Relaxed structures from a DFT study of interstitial Al in Al5Mo (R-3c)

They can include metastable forms and reference structures, such as a clean host or a free molecule. Learned potentials proposed many of the starting structures, and made any amorphous part.

A periodic cell (160 Al and 32 Mo atoms), relaxed in r2SCAN:
192
Lattice="9.8071 5.6621 8.7374 -9.8071 5.6621 8.7374 0 -11.3243 8.7374" pbc="T T T"
Mo 0 0 0
Al 0.843 -1.371 2.184
Al -1.609 -0.044 2.184
Al 0.766 1.415 2.184
Al 0 -2.831 4.308
Al -2.452 1.415 4.308
Al 2.452 1.416 4.308
Mo 0 -5.662 4.369
Mo -2.452 -1.416 4.369
Mo 2.452 -1.416 4.369
Al 0 0 4.429
Mo -4.904 2.831 4.369
Mo 0 2.831 4.369
Mo 4.904 2.831 4.369
Al -0.843 -7.033 6.553
Al 1.609 -5.707 6.553
Al -0.766 -4.247 6.553
Al -3.295 -2.787 6.553
Al 1.609 -2.787 6.553
Al -0.843 -1.46 6.553
Al 4.061 -1.46 6.553
Al -3.218 0 6.553
Al 1.686 0 6.553
Al -5.746 1.46 6.553
Al -0.843 1.46 6.553
Al 4.061 1.46 6.553
Al -3.295 2.787 6.553
Al 1.609 2.787 6.553
Al 6.512 2.787 6.553
Al -5.67 4.247 6.553
Al -0.766 4.247 6.553
Al 4.138 4.247 6.553
Al 0 -8.493 8.677
Mo -2.452 -7.078 8.737
Mo 2.452 -7.078 8.737
Al -2.452 -4.247 8.677
Al 2.452 -4.247 8.677
Mo -4.904 -2.831 8.737
Mo 0 -2.831 8.737
Mo 4.904 -2.831 8.737
Al -4.904 0 8.677
Al 0 0 8.677
Al 4.904 0 8.677
Mo -7.355 1.415 8.737
Mo -2.452 1.415 8.737
Mo 2.452 1.415 8.737
Mo 7.355 1.415 8.737
Al -7.355 4.247 8.677
Al -2.452 4.247 8.677
Al 2.452 4.247 8.677
Al 7.355 4.247 8.677
Mo -4.904 5.662 8.737
Mo 0 5.662 8.737
Mo 4.904 5.662 8.737
Al 0 -5.662 8.798
Al -2.452 -1.415 8.798
Al 2.452 -1.415 8.798
Al -4.904 2.831 8.798
Al 0 2.831 8.798
Al 4.904 2.831 8.798
Al -1.609 -8.449 10.922
Al 3.295 -8.449 10.922
Al -4.061 -7.122 10.922
Al 0.843 -7.122 10.922
Al -1.686 -5.662 10.922
Al 3.218 -5.662 10.922
Al -4.061 -4.202 10.922
Al 0.843 -4.202 10.922
Al 5.746 -4.202 10.922
Al -6.512 -2.876 10.922
Al -1.609 -2.875 10.922
Al 3.295 -2.875 10.922
Al -4.138 -1.415 10.922
Al 0.766 -1.415 10.922
Al 5.67 -1.416 10.922
Al -6.512 0.044 10.922
Al -1.609 0.044 10.922
Al 3.295 0.044 10.922
Al 8.198 0.044 10.922
Al -8.964 1.371 10.922
Al -4.061 1.371 10.922
Al 0.843 1.371 10.922
Al 5.746 1.371 10.922
Al -6.589 2.831 10.922
Al -1.686 2.831 10.922
Al 3.218 2.831 10.922
Al 8.121 2.831 10.922
Al -4.061 4.291 10.922
Al 0.843 4.291 10.922
Al 5.746 4.291 10.922
Al -6.512 5.618 10.922
Al -1.609 5.618 10.922
Al 3.295 5.618 10.922
Al -4.138 7.078 10.922
Al 0.766 7.078 10.922
Al 5.67 7.078 10.922
Al -4.904 -5.662 13.046
Al 0 -5.662 13.046
Al 4.904 -5.662 13.046
Al -7.355 -1.415 13.046
Al -2.452 -1.415 13.046
Al 2.452 -1.415 13.046
Al 7.355 -1.415 13.046
Al -4.904 2.831 13.046
Al 0 2.831 13.046
Al 4.904 2.831 13.046
Al -2.452 7.078 13.046
Al 2.452 7.078 13.046
Mo -7.355 -4.247 13.106
Mo -2.452 -4.247 13.106
Mo 2.452 -4.247 13.106
Mo 7.355 -4.247 13.106
Mo -4.904 0 13.106
Mo 0 0 13.106
Mo 4.904 0 13.106
Mo -2.452 4.247 13.106
Mo 2.452 4.247 13.106
Mo 0 8.493 13.106
Al -2.452 -7.078 13.167
Al 2.452 -7.078 13.167
Al -4.904 -2.831 13.167
Al 0 -2.831 13.167
Al 4.904 -2.831 13.167
Al -7.355 1.415 13.167
Al -2.452 1.416 13.167
Al 2.452 1.416 13.167
Al 7.355 1.415 13.167
Al -4.904 5.662 13.167
Al 0 5.662 13.167
Al 4.904 5.662 13.167
Al -8.198 -5.618 15.29
Al -3.295 -5.618 15.29
Al 1.609 -5.618 15.29
Al 6.512 -5.618 15.29
Al -5.746 -4.291 15.29
Al -0.843 -4.291 15.29
Al 4.061 -4.291 15.29
Al 8.964 -4.291 15.29
Al -8.121 -2.831 15.29
Al -3.218 -2.831 15.29
Al 1.686 -2.831 15.29
Al 6.589 -2.831 15.29
Al -5.746 -1.371 15.29
Al -0.843 -1.371 15.291
Al 4.061 -1.371 15.29
Al -3.295 -0.044 15.29
Al 1.609 -0.044 15.29
Al 6.512 -0.044 15.29
Al -5.669 1.415 15.29
Al -0.766 1.415 15.29
Al 4.138 1.415 15.29
Al -3.295 2.875 15.29
Al 1.609 2.876 15.29
Al -0.843 4.202 15.291
Al 4.061 4.202 15.291
Al -3.218 5.662 15.29
Al 1.686 5.662 15.29
Al -0.843 7.122 15.29
Al 1.609 8.449 15.291
Al -0.766 9.909 15.291
Al -4.904 -2.831 17.414
Al 0 -2.831 17.414
Al 4.903 -2.831 17.414
Al -2.452 1.416 17.414
Al 2.452 1.416 17.414
Al 0 5.662 17.414
Al -7.355 -4.247 17.535
Al -2.452 -4.247 17.535
Al 2.452 -4.247 17.535
Al 7.355 -4.247 17.535
Mo -2.452 -1.415 17.475
Mo 2.452 -1.415 17.475
Al -4.904 0 17.535
Al 0 0 17.535
Al 4.904 0 17.535
Mo 0 2.831 17.475
Al -2.452 4.247 17.535
Al 2.452 4.247 17.535
Al 0 8.493 17.535
Al -1.609 -2.787 19.659
Al 3.295 -2.787 19.659
Al -4.061 -1.46 19.659
Al 0.843 -1.46 19.659
Al -1.686 0 19.659
Al 3.218 0 19.659
Al 0.843 1.46 19.659
Al -1.609 2.787 19.659
Al 0.766 4.247 19.659
Al 0 0 21.783
Al -2.452 -1.416 21.904
Al 2.452 -1.416 21.904
Al 0 2.831 21.904

A periodic cell (161 Al and 32 Mo atoms), relaxed in r2SCAN:
193
Lattice="9.8071 5.6621 8.7374 -9.8071 5.6621 8.7374 0 -11.3243 8.7374" pbc="T T T"
Mo 0.001 -0.005 0.003
Al 0.847 -1.372 2.197
Al -1.609 -0.046 2.188
Al 0.764 1.407 2.185
Al -0.059 -2.826 4.306
Al -2.458 1.409 4.315
Al 2.447 1.402 4.31
Mo 2.46 -1.451 4.412
Al -0.011 -0.01 4.431
Mo -0.004 2.812 4.372
Al 1.579 -5.714 6.54
Al -0.804 -4.26 6.557
Al -3.299 -2.782 6.56
Al 1.424 -2.702 6.558
Al -0.916 -1.429 6.573
Al 4.04 -1.293 6.589
Al -3.24 0.011 6.558
Al 1.65 0.033 6.559
Al -5.742 1.471 6.555
Al -0.858 1.455 6.561
Al 4.056 1.492 6.555
Al -3.299 2.787 6.557
Al 1.596 2.781 6.562
Al 6.52 2.817 6.554
Al -5.672 4.248 6.554
Al -0.773 4.23 6.552
Al -0.012 -8.511 8.679
Al -2.482 -4.266 8.673
Al 2.4 -4.262 8.661
Al -4.912 0.021 8.688
Al -0.017 -0.008 8.707
Al 4.917 0.017 8.701
Mo -7.356 1.426 8.733
Mo -2.459 1.411 8.746
Mo 2.449 1.404 8.74
Mo 7.358 1.428 8.743
Al -2.447 4.243 8.675
Al 2.461 4.222 8.683
Al -7.353 4.252 8.686
Al 7.362 4.251 8.684
Mo 0.014 5.627 8.744
Mo 4.91 5.648 8.738
Mo -4.902 5.66 8.738
Mo 2.408 -7.101 8.751
Al -0.026 -5.677 8.798
Mo -0.036 -2.83 8.752
Al -2.479 -1.417 8.809
Al 2.427 -1.43 8.803
Al -4.903 2.836 8.796
Al 0.003 2.811 8.799
Al 4.911 2.834 8.797
Al -1.622 -8.473 10.922
Al 0.814 -7.153 10.922
Al -1.697 -5.703 10.921
Al -4.079 -4.197 10.93
Al 0.835 -4.216 10.922
Al -1.596 -2.966 10.869
Al 3.303 -2.915 10.893
Al -4.209 -1.389 10.904
Al 5.653 -1.435 10.901
Al 3.289 0.033 10.922
Al -6.521 0.066 10.93
Al -1.623 0.065 10.944
Al 8.184 0.05 10.925
Al 0.835 1.347 10.943
Al -4.068 1.372 10.935
Al 5.738 1.369 10.926
Al -6.599 2.833 10.919
Al -1.682 2.845 10.916
Al 3.222 2.822 10.917
Al 8.107 2.838 10.916
Al -4.044 4.303 10.906
Al 0.857 4.281 10.918
Al 5.747 4.291 10.922
Al -6.511 5.608 10.932
Al -1.594 5.626 10.916
Al 3.309 5.608 10.928
Al -4.128 7.063 10.918
Al 5.67 7.076 10.918
Al 3.134 -5.697 10.975
Al 0.729 -1.429 10.951
Al 0.801 7.042 10.956
Al -2.481 -1.606 12.841
Al -4.908 -5.667 13.048
Al 0.001 -5.692 13.046
Al 4.917 -5.687 13.035
Al 2.452 -1.445 13.04
Al 7.338 -1.423 13.044
Al 4.904 2.839 13.047
Al -4.888 2.884 13.016
Al 0.024 2.867 13.038
Al -2.43 7.1 13.041
Mo -2.449 -4.297 13.093
Mo 2.472 -4.277 13.092
Al 4.906 -2.85 13.136
Al -7.359 -1.413 13.059
Mo 4.896 -0.009 13.103
Mo 9.771 -0.006 13.1
Al -7.498 1.384 13.052
Al 2.462 1.436 13.143
Mo 7.341 4.245 13.105
Mo -2.436 4.283 13.097
Mo 2.463 4.255 13.101
Al 2.473 7.09 13.055
Mo -4.896 8.487 13.101
Mo 0.011 8.498 13.111
Mo 4.9 8.491 13.103
Al -2.46 -7.097 13.165
Al 2.451 -7.115 13.171
Al 0.013 -2.883 13.183
Al -4.938 -2.823 13.185
Mo -4.923 0.046 13.169
Mo -0.054 -0.024 13.196
Al 7.331 1.411 13.161
Al -2.482 1.526 13.171
Al -4.888 5.688 13.155
Al 0.014 5.684 13.161
Al 4.905 5.67 13.16
Al -2.214 -0.355 14.909
Al -6.13 1.812 15.091
Al 4.145 -7.08 15.284
Al 1.617 -5.659 15.286
Al -8.195 -5.62 15.289
Al -3.301 -5.621 15.288
Al 6.534 -5.633 15.286
Al -5.746 -4.292 15.291
Al -0.833 -4.322 15.304
Al 4.125 -4.34 15.271
Al 1.854 -2.95 15.286
Al -8.121 -2.839 15.293
Al -3.174 -2.817 15.25
Al 6.593 -2.847 15.283
Al 4.109 -1.386 15.285
Al 8.955 -1.386 15.291
Al -5.756 -1.327 15.33
Al 6.515 -0.059 15.281
Al 1.766 0.021 15.254
Al 4.168 1.427 15.289
Al -0.58 1.563 15.29
Al 1.682 2.936 15.298
Al -3.259 3.109 15.29
Al 4.085 4.224 15.29
Al -0.804 4.269 15.291
Al 1.702 5.688 15.287
Al -3.201 5.754 15.284
Al -0.828 7.149 15.294
Al 1.619 8.465 15.291
Al -0.266 -1.573 15.491
Al -4.102 0.732 15.672
Al -4.878 -2.858 17.396
Al 4.902 -2.846 17.412
Mo -2.401 -1.409 17.412
Mo 2.418 -1.427 17.431
Al -2.34 1.444 17.41
Al 2.467 1.441 17.426
Mo -4.896 2.772 17.386
Al 0.013 5.684 17.42
Al -7.356 -4.253 17.534
Al 2.487 -4.296 17.538
Al 7.354 -4.256 17.528
Al -2.447 -4.249 17.522
Al 0.045 -2.972 17.53
Mo 7.342 -1.429 17.471
Al 4.895 -0.011 17.534
Mo 4.896 2.834 17.48
Mo 0.025 2.862 17.485
Al -2.432 4.284 17.543
Al 2.462 4.276 17.54
Al 0.002 8.517 17.526
Al 0.039 0.04 17.566
Al -5.054 -0.121 17.741
Al 3.293 -2.784 19.647
Al -1.68 -0.007 19.646
Al 3.21 -0.004 19.649
Al -4.034 1.457 19.637
Al 0.795 7.045 19.625
Al -6.498 -2.801 19.651
Al -1.585 -2.784 19.651
Al -4.001 -1.509 19.676
Al 0.85 -1.469 19.662
Al 5.741 -1.467 19.658
Al 0.846 1.48 19.675
Al -1.597 2.797 19.665
Al 3.278 2.787 19.663
Al 0.767 4.263 19.665
Al 0.005 0.003 21.785
Mo -2.451 1.406 21.835
Mo 2.45 1.415 21.843
Al -2.428 -1.414 21.892
Al 2.456 -1.412 21.895
Al -0.004 2.832 21.906
Al -0.757 -1.407 24.026
Al -0.839 1.367 24.024

A periodic cell (161 Al and 32 Mo atoms), relaxed in r2SCAN:
193
Lattice="9.8071 5.6621 8.7374 -9.8071 5.6621 8.7374 0 -11.3243 8.7374" pbc="T T T"
Al 0.852 -1.347 2.189
Al -1.605 -0.03 2.178
Al -0.004 -2.804 4.309
Al -2.424 1.392 4.306
Al 2.47 1.435 4.307
Mo -0.01 -5.626 4.363
Mo -2.441 -1.397 4.368
Mo 2.466 -1.387 4.366
Al 0.019 0.011 4.424
Al 4.053 -1.38 6.548
Al 1.7 0.04 6.544
Al 4.075 1.502 6.546
Al 6.517 2.844 6.548
Al 1.523 -5.643 6.56
Al -0.794 -4.206 6.552
Al -3.29 -2.781 6.558
Al 1.586 -2.735 6.551
Al -0.842 -1.435 6.56
Al -3.205 -0.048 6.573
Al -0.809 1.464 6.558
Al -3.273 2.614 6.558
Al 1.629 2.816 6.554
Al -5.802 4.176 6.589
Mo -0.01 -11.298 8.743
Al -0.023 -8.462 8.682
Mo -2.458 -7.053 8.733
Mo 2.415 -7.041 8.747
Al -2.462 -4.234 8.688
Al 2.425 -4.215 8.689
Mo -4.893 -2.804 8.746
Mo 0.004 -2.809 8.743
Al -4.886 0.02 8.707
Al 0.035 0.014 8.673
Al 4.921 0.037 8.675
Mo -7.341 1.449 8.741
Mo 2.473 1.441 8.734
Mo 7.367 1.459 8.739
Al -2.41 4.24 8.661
Al -7.375 4.28 8.701
Al 2.475 4.276 8.679
Al 7.351 4.281 8.684
Al -0.028 -5.638 8.803
Al -2.434 -1.408 8.809
Al 2.468 -1.386 8.797
Mo -2.432 1.415 8.752
Al -4.876 2.848 8.804
Al 0.028 2.847 8.798
Al 4.915 2.865 8.791
Mo 0.045 5.667 8.751
Al 0.771 -9.894 10.926
Al -1.593 -8.466 10.888
Al 3.283 -8.413 10.928
Al -4.054 -7.101 10.919
Al 0.831 -7.099 10.928
Al -1.697 -5.65 10.93
Al 3.202 -5.639 10.938
Al -4.055 -4.179 10.935
Al 0.853 -4.186 10.926
Al 5.753 -4.161 10.925
Al -1.593 -2.92 10.905
Al -6.524 -2.849 10.916
Al 3.305 -2.85 10.911
Al -4.145 -1.408 10.944
Al 0.774 -1.403 10.931
Al 5.671 -1.387 10.909
Al -6.485 0.08 10.943
Al -1.534 0.131 10.869
Al 3.306 0.074 10.921
Al 8.202 0.092 10.928
Al -8.955 1.409 10.917
Al 0.886 1.412 10.922
Al 5.75 1.402 10.918
Al -6.574 2.862 10.922
Al -1.667 2.862 10.922
Al 3.248 2.862 10.922
Al 8.124 2.862 10.922
Al -4.028 4.348 10.893
Al 0.887 4.312 10.922
Al 5.75 4.322 10.926
Al -6.485 5.644 10.901
Al 3.306 5.651 10.923
Al -4.028 1.376 10.951
Al -1.534 5.593 10.975
Al -2.269 -1.315 12.841
Al -4.954 -5.645 13.015
Al 4.902 -5.628 13.048
Al -7.395 -1.382 13.038
Al 2.461 -1.386 13.048
Al -4.876 2.877 13.04
Al 0.028 2.877 13.046
Al -2.434 7.132 13.035
Al 2.468 7.111 13.047
Mo 0.026 -8.492 13.1
Mo 4.914 -8.458 13.098
Mo -4.874 -8.438 13.15
Al -2.35 -7.156 13.052
Al 0.003 -5.636 13.059
Mo 2.456 -4.217 13.105
Mo 7.349 -4.209 13.111
Al 7.337 -1.373 13.056
Mo 4.91 0.028 13.103
Mo 0.045 0.058 13.093
Al -7.375 1.444 13.143
Al 4.915 2.86 13.053
Mo -2.432 4.31 13.092
Mo 2.473 4.283 13.11
Al -4.886 5.704 13.136
Al 2.456 -7.052 13.169
Mo -2.479 -4.256 13.168
Al -4.981 -2.882 13.172
Al 0.013 -2.835 13.185
Al 4.901 -2.799 13.158
Mo -4.853 -0.004 13.196
Al 2.475 1.448 13.165
Al 7.351 1.443 13.16
Al -2.41 1.484 13.183
Al 0.035 5.711 13.171
Al 4.92 5.688 13.169
Al -3.485 -1.71 14.91
Al -3.405 -6.185 15.09
Al -0.742 -7.07 15.278
Al 4.142 -7.042 15.287
Al 1.618 -5.583 15.293
Al 6.503 -5.584 15.289
Al -5.964 -4.347 15.29
Al -0.874 -4.29 15.33
Al 4.064 -4.257 15.289
Al 8.936 -4.261 15.294
Al -8.196 -2.8 15.291
Al 1.689 -2.8 15.291
Al 6.573 -2.8 15.291
Al -5.964 -1.253 15.291
Al -0.874 -1.31 15.251
Al 4.064 -1.343 15.292
Al 8.936 -1.339 15.288
Al 1.618 -0.017 15.288
Al 6.503 -0.016 15.293
Al 4.142 1.442 15.294
Al -5.802 1.549 15.254
Al -0.742 1.47 15.304
Al 1.629 2.908 15.29
Al -3.273 3.111 15.286
Al 4.075 4.222 15.298
Al -0.809 4.26 15.286
Al 1.7 5.685 15.3
Al -3.205 5.773 15.271
Al 4.053 7.104 15.296
Al -0.842 7.16 15.284
Al 1.586 8.46 15.292
Al -3.406 0.587 15.492
Al -3.485 -3.888 15.671
Mo -4.853 -5.595 17.386
Al 0.013 -2.765 17.396
Al 4.901 -2.801 17.424
Al -4.981 -2.718 17.41
Mo -2.479 -1.344 17.413
Al 2.456 1.452 17.413
Mo -4.874 2.838 17.431
Al 0.019 5.713 17.42
Mo 4.91 -5.628 17.478
Al -7.395 -4.218 17.543
Al 2.461 -4.214 17.534
Al 7.337 -4.227 17.526
Mo 2.456 -1.383 17.476
Al 0.002 0.036 17.522
Al 4.901 0.028 17.533
Al -2.349 1.556 17.53
Mo 0.026 2.892 17.481
Al -2.424 4.332 17.538
Al 2.47 4.29 17.537
Al -0.004 8.529 17.534
Al -4.955 0.044 17.566
Al -2.269 -4.285 17.74
Al -4.145 -4.192 19.637
Al -4.055 -1.421 19.646
Al 3.202 0.039 19.643
Al 0.774 -4.197 19.651
Al 5.671 -4.213 19.672
Al 3.305 -2.75 19.67
Al -1.593 -2.68 19.676
Al 0.853 -1.414 19.655
Al -1.697 0.05 19.651
Al 0.831 1.499 19.654
Al -1.592 2.866 19.694
Al 0.771 4.294 19.656
Mo 0.004 -2.791 21.839
Al -0.028 0.038 21.778
Mo 2.415 1.441 21.834
Al -2.462 -1.366 21.893
Al 2.425 -1.385 21.892
Al -0.023 2.862 21.899
Al -0.794 -1.394 24.029
Al 1.524 0.043 24.021

A periodic cell (161 Al and 32 Mo atoms), relaxed in r2SCAN:
193
Lattice="9.8071 5.6621 8.7374 -9.8071 5.6621 8.7374 0 -11.3243 8.7374" pbc="T T T"
Al -1.595 -0.04 2.174
Al 0.014 -2.831 4.303
Al -2.432 1.42 4.298
Al 2.483 1.364 4.294
Mo -2.428 -1.407 4.361
Al 0.02 -0.003 4.42
Al 1.603 -5.707 6.543
Al -0.759 -4.249 6.545
Al -3.272 -2.782 6.541
Al 1.617 -2.81 6.546
Al -0.825 -1.468 6.549
Al -0.848 1.414 6.547
Al 4.098 1.436 6.546
Al 1.633 2.585 6.546
Al -3.314 2.769 6.543
Al -5.695 4.24 6.542
Al 4.165 4.226 6.529
Al 1.701 -0.077 6.561
Al -3.2 -0.006 6.551
Al -0.895 4.147 6.578
Al 2.497 4.212 8.649
Al 0 -8.492 8.675
Mo -2.445 -7.073 8.726
Al 2.444 -4.263 8.677
Al -2.445 -4.239 8.664
Mo -4.874 -2.799 8.732
Mo 0.014 -2.833 8.735
Al -4.881 0.022 8.671
Al 0.021 -0.009 8.696
Al 4.941 -0.015 8.661
Mo -7.341 1.43 8.727
Mo -2.435 1.421 8.729
Mo 2.474 1.386 8.74
Al 7.382 4.247 8.667
Al -7.357 4.252 8.672
Al -2.468 4.252 8.689
Mo 4.952 5.638 8.739
Mo -4.91 5.66 8.731
Al 0.001 -5.662 8.784
Al -2.431 -1.401 8.788
Al 2.473 -1.436 8.797
Al -4.904 2.838 8.785
Al 0.031 2.819 8.792
Al 4.935 2.818 8.786
Al 0.771 -9.903 10.923
Al -1.595 -8.441 10.921
Al -4.047 -7.105 10.906
Al 0.852 -7.129 10.907
Al -1.698 -5.652 10.894
Al 3.21 -5.678 10.919
Al -4.07 -4.192 10.904
Al 0.852 -4.208 10.924
Al -1.617 -2.877 10.904
Al 3.313 -2.948 10.893
Al -6.493 -2.825 10.944
Al -4.13 -1.396 10.906
Al 0.761 -1.436 10.932
Al 5.68 -1.432 10.919
Al -6.505 0.063 10.916
Al -1.578 0.052 10.931
Al 3.372 0.103 10.858
Al 0.879 1.348 10.939
Al -4.049 1.381 10.906
Al 5.793 1.384 10.91
Al -6.584 2.834 10.91
Al -1.668 2.833 10.91
Al 3.24 2.834 10.91
Al 8.155 2.834 10.91
Al -8.957 4.293 10.914
Al -4.049 4.286 10.915
Al 0.879 4.32 10.881
Al 5.793 4.284 10.911
Al -6.505 5.604 10.904
Al -1.578 5.615 10.889
Al -4.13 7.064 10.914
Al 3.372 5.565 10.963
Al 2.638 -1.343 12.829
Al 2.557 -7.184 13.04
Al -4.928 -5.653 13.029
Al -0.048 -5.673 13.004
Al 4.909 -5.665 13.047
Al -7.371 -1.402 13.044
Al -2.489 -1.411 13.026
Al 7.367 -1.415 13.036
Al -4.905 2.829 13.035
Al 0.031 2.848 13.028
Al 4.935 2.849 13.034
Al -2.431 7.068 13.033
Al 2.473 7.104 13.024
Mo -4.897 -8.482 13.09
Mo 0.032 -8.466 13.138
Al -2.476 -7.075 13.143
Mo -2.486 -4.25 13.085
Al -4.924 -2.828 13.15
Mo -9.798 0 13.091
Mo -4.911 0.007 13.089
Mo 4.952 0.029 13.081
Al -7.357 1.415 13.148
Al -2.468 1.415 13.131
Mo -7.341 4.237 13.094
Mo -2.435 4.247 13.092
Mo 2.474 4.282 13.08
Al -4.882 5.645 13.149
Al 0.021 5.676 13.125
Mo -4.874 8.466 13.089
Mo 2.427 -4.285 13.157
Al -0.074 -2.91 13.16
Al 4.92 -2.863 13.173
Mo 0.053 -0.033 13.184
Al 7.382 1.42 13.153
Al 2.496 1.456 13.171
Al 4.941 5.682 13.159
Al 1.421 -1.737 14.899
Al 1.501 -6.215 15.079
Al 4.032 -1.338 15.239
Al -0.896 1.52 15.243
Al -3.377 -5.647 15.272
Al 6.524 -5.611 15.281
Al -1.058 -4.375 15.279
Al -5.771 -4.289 15.282
Al 4.033 -4.319 15.319
Al -8.135 -2.829 15.279
Al -3.29 -2.829 15.279
Al 6.595 -2.829 15.279
Al -5.772 -1.368 15.276
Al 8.97 -1.372 15.28
Al -1.058 -1.282 15.279
Al -3.377 -0.01 15.286
Al 6.524 -0.046 15.276
Al -5.694 1.427 15.278
Al 4.165 1.441 15.292
Al -3.315 2.898 15.277
Al 1.634 3.083 15.274
Al -5.742 4.198 15.286
Al 4.098 4.232 15.274
Al -0.848 4.253 15.274
Al -3.201 5.673 15.27
Al 1.702 5.744 15.259
Al -0.825 7.136 15.272
Al 4.065 7.131 15.272
Al -3.272 8.45 15.28
Al 1.617 8.477 15.274
Al 1.501 0.559 15.48
Al 1.421 -3.917 15.658
Mo 0.054 -5.624 17.374
Al -4.924 -2.829 17.408
Al 4.92 -2.794 17.385
Al -0.074 -2.747 17.398
Mo 2.428 -1.373 17.401
Al -2.476 1.418 17.414
Mo 0.033 2.809 17.419
Al 0.02 5.67 17.401
Mo -9.798 -5.657 17.467
Al -7.371 -4.255 17.514
Al -2.489 -4.246 17.531
Al 7.367 -4.242 17.522
Mo -7.359 -1.419 17.459
Mo -2.485 -1.407 17.473
Al -4.928 -0.004 17.529
Al 4.909 0.007 17.51
Al 2.557 1.527 17.518
Mo -4.897 2.825 17.468
Al -2.432 4.247 17.522
Al 2.483 4.303 17.526
Mo -2.427 7.075 17.46
Al 0.014 8.498 17.517
Al -0.048 0.015 17.554
Al 2.637 -4.314 17.728
Al 0.761 -4.221 19.626
Al 5.68 -4.225 19.639
Al -6.493 -2.832 19.614
Al 0.852 -1.45 19.634
Al 3.21 0.021 19.639
Al -1.595 2.784 19.637
Al 0.771 4.246 19.635
Al -1.595 5.707 19.647
Al 0.85 7.036 19.644
Al -1.617 -2.78 19.654
Al 3.313 -2.709 19.665
Al -4.069 -1.466 19.653
Al -1.698 -0.006 19.663
Al -4.047 1.447 19.651
Al 0.852 1.472 19.651
Mo 0.013 -2.824 21.824
Al 0.001 0.005 21.774
Mo -2.445 1.416 21.831
Mo 2.448 1.424 21.836
Al -2.445 -1.418 21.894
Al 2.444 -1.394 21.881
Al 0 2.835 21.883
Al -0.759 -1.408 24.013
Al 1.603 0.05 24.014
Al -0.837 1.377 24.015
